Relaxed structures: Al0.375Ga0.625N/In0.0625Al0.0625Ga0.875N on GaN(0001)

Each layer is strained to the substrate's lattice, and an alloy is one quasirandom cell.

A superlattice of the two layers (Al10Ga36In2N48), relaxed in r2SCAN:
96
Lattice="6.364 0 0 -3.182 5.5114 0 0 0 30.9194" pbc="T T T"
N -0.001 3.649 0.604
N 3.183 3.68 0.616
N 1.563 0.935 0.669
N 4.801 0.935 0.665
Al -0.001 1.853 1.239
Ga 3.183 1.844 1.261
Ga -1.584 4.588 1.265
Ga 1.584 4.589 1.26
N -0.002 1.889 3.146
N 3.184 1.846 3.198
N -1.556 4.571 3.217
N 1.555 4.573 3.208
Ga 1.582 0.927 3.796
Ga 4.782 0.924 3.805
Al 0.003 3.671 3.812
Ga 3.179 3.681 3.826
N 1.59 0.923 5.738
N 0.037 3.694 5.713
N 4.775 0.882 5.757
N 3.148 3.695 5.774
Ga -0.001 1.843 6.364
Ga 3.184 1.836 6.377
Ga -1.584 4.594 6.362
Al 1.586 4.595 6.358
N 0 1.799 8.307
N 3.182 1.834 8.337
N -1.62 4.616 8.311
N 1.62 4.616 8.254
Al 1.587 0.921 8.894
Al 4.777 0.915 8.883
Ga 0.006 3.675 8.891
Al 3.176 3.68 8.863
N 3.178 3.679 10.742
N 1.551 0.939 10.783
N 4.812 0.936 10.776
N 0.002 3.633 10.83
Al -0.001 1.832 11.419
Ga 3.182 1.842 11.386
Ga -1.601 4.592 11.407
Ga 1.599 4.593 11.412
N 3.182 1.845 13.328
N -0.001 1.872 13.325
N -1.567 4.567 13.352
N 1.566 4.568 13.355
Ga 1.599 0.91 13.948
Al -0.001 3.682 13.938
Ga 4.764 0.91 13.951
Ga 3.182 3.674 13.989
N 0 3.775 15.813
N 1.68 0.861 15.883
N 4.684 0.862 15.885
N 3.182 3.673 15.956
In 0 1.847 16.607
Ga 3.182 1.823 16.57
Ga -1.57 4.588 16.567
Ga 1.57 4.588 16.567
N 3.182 1.828 18.533
N -1.547 4.567 18.548
N 1.546 4.567 18.548
N 0 1.876 18.724
Ga 1.605 0.903 19.214
Ga 4.758 0.903 19.214
Al 0 3.685 19.22
Ga 3.182 3.673 19.159
N 0 3.687 21.111
N 3.182 3.675 21.117
N 1.598 0.914 21.162
N 4.766 0.914 21.161
Ga 0 1.846 21.77
Ga 3.182 1.847 21.782
Ga -1.594 4.586 21.775
Ga 1.594 4.586 21.775
N 0 1.839 23.74
N 3.182 1.849 23.728
N -1.6 4.584 23.72
N 1.6 4.585 23.72
Ga 1.604 0.908 24.35
Ga 4.76 0.908 24.351
Ga 0 3.69 24.352
Ga 3.182 3.675 24.39
N 1.684 0.861 26.287
N 4.681 0.861 26.288
N 0 3.781 26.282
N 3.182 3.676 26.362
In 0 1.837 27.017
Ga 3.182 1.825 26.983
Ga -1.578 4.595 26.992
Ga 1.578 4.595 26.992
N 3.182 1.831 28.951
N -1.549 4.574 28.97
N 1.549 4.573 28.971
N 0.001 1.879 29.132
Ga 1.603 0.909 29.637
Ga 4.762 0.909 29.635
Al 0 3.687 29.632
Ga 3.182 3.677 29.581

A superlattice of the two layers (Al10Ga37InN48), relaxed in r2SCAN:
96
Lattice="6.364 0 0 -3.182 5.5114 0 0 0 30.9194" pbc="T T T"
N 3.185 1.845 0.637
N -0.002 1.886 0.642
N 1.555 4.571 0.646
N -1.555 4.569 0.655
Ga 1.589 0.922 1.248
Ga 4.775 0.918 1.261
Al 0.004 3.677 1.268
Ga 3.179 3.68 1.273
N 1.594 0.922 3.194
N 4.772 0.881 3.217
N 0.038 3.698 3.172
N 3.147 3.695 3.228
Ga 0.001 1.843 3.817
Ga 3.184 1.838 3.841
Ga -1.585 4.595 3.822
Al 1.588 4.595 3.822
N 1.623 4.616 5.721
N 0.002 1.8 5.768
N 3.182 1.837 5.806
N -1.621 4.617 5.778
Al 4.778 0.916 6.349
Al 3.177 3.681 6.34
Al 1.588 0.922 6.363
Ga 0.006 3.676 6.357
N 4.812 0.938 8.246
N 3.179 3.681 8.227
N 1.553 0.94 8.258
N 0.002 3.637 8.3
Al -0.002 1.836 8.887
Ga 3.185 1.841 8.87
Ga -1.595 4.596 8.891
Ga 1.594 4.599 8.892
N 3.185 1.841 10.822
N -0.004 1.878 10.789
N -1.559 4.573 10.846
N 1.558 4.577 10.84
Ga 1.583 0.923 11.436
Al 0.003 3.67 11.434
Ga 4.78 0.92 11.45
Ga 3.179 3.68 11.461
N 0.038 3.692 13.336
N 1.586 0.92 13.383
N 4.779 0.879 13.408
N 3.147 3.698 13.413
Ga 3.183 1.837 14.008
Ga -0.001 1.85 14.009
Ga -1.579 4.587 14.005
Al 1.58 4.588 14.003
N 1.548 4.57 15.907
N 3.18 1.834 15.951
N -0.002 1.88 15.965
N -1.554 4.571 15.962
Ga 1.586 0.917 16.576
Ga 4.774 0.909 16.568
Al 0.004 3.676 16.569
Ga 3.173 3.679 16.561
N 1.588 0.916 18.529
N 4.774 0.913 18.524
N 0.002 3.672 18.469
N 3.179 3.674 18.51
Ga 3.182 1.84 19.149
Ga -1.589 4.583 19.142
Ga 1.588 4.584 19.148
Ga -0.002 1.842 19.157
N -0.001 1.836 21.126
N 3.182 1.843 21.103
N -1.597 4.582 21.095
N 1.597 4.583 21.098
Ga 1.604 0.904 21.733
Ga 4.759 0.905 21.735
Ga -0.001 3.687 21.737
Ga 3.182 3.672 21.765
N 1.682 0.858 23.675
N 4.682 0.858 23.677
N 3.182 3.673 23.744
N 0 3.777 23.673
In 0.001 1.834 24.416
Ga 3.182 1.823 24.371
Ga -1.579 4.592 24.383
Ga 1.579 4.591 24.383
N 3.182 1.831 26.347
N -1.552 4.571 26.367
N 1.552 4.571 26.367
N 0.001 1.876 26.538
Ga 1.605 0.906 27.04
Ga 4.759 0.906 27.037
Al 0 3.689 27.03
Ga 3.183 3.675 26.989
N 0 3.692 28.922
N 1.598 0.915 28.992
N 4.767 0.915 28.988
N 3.183 3.68 28.958
Ga 3.184 1.846 29.611
Ga -0.001 1.855 29.591
Ga -1.585 4.587 29.614
Ga 1.585 4.588 29.609
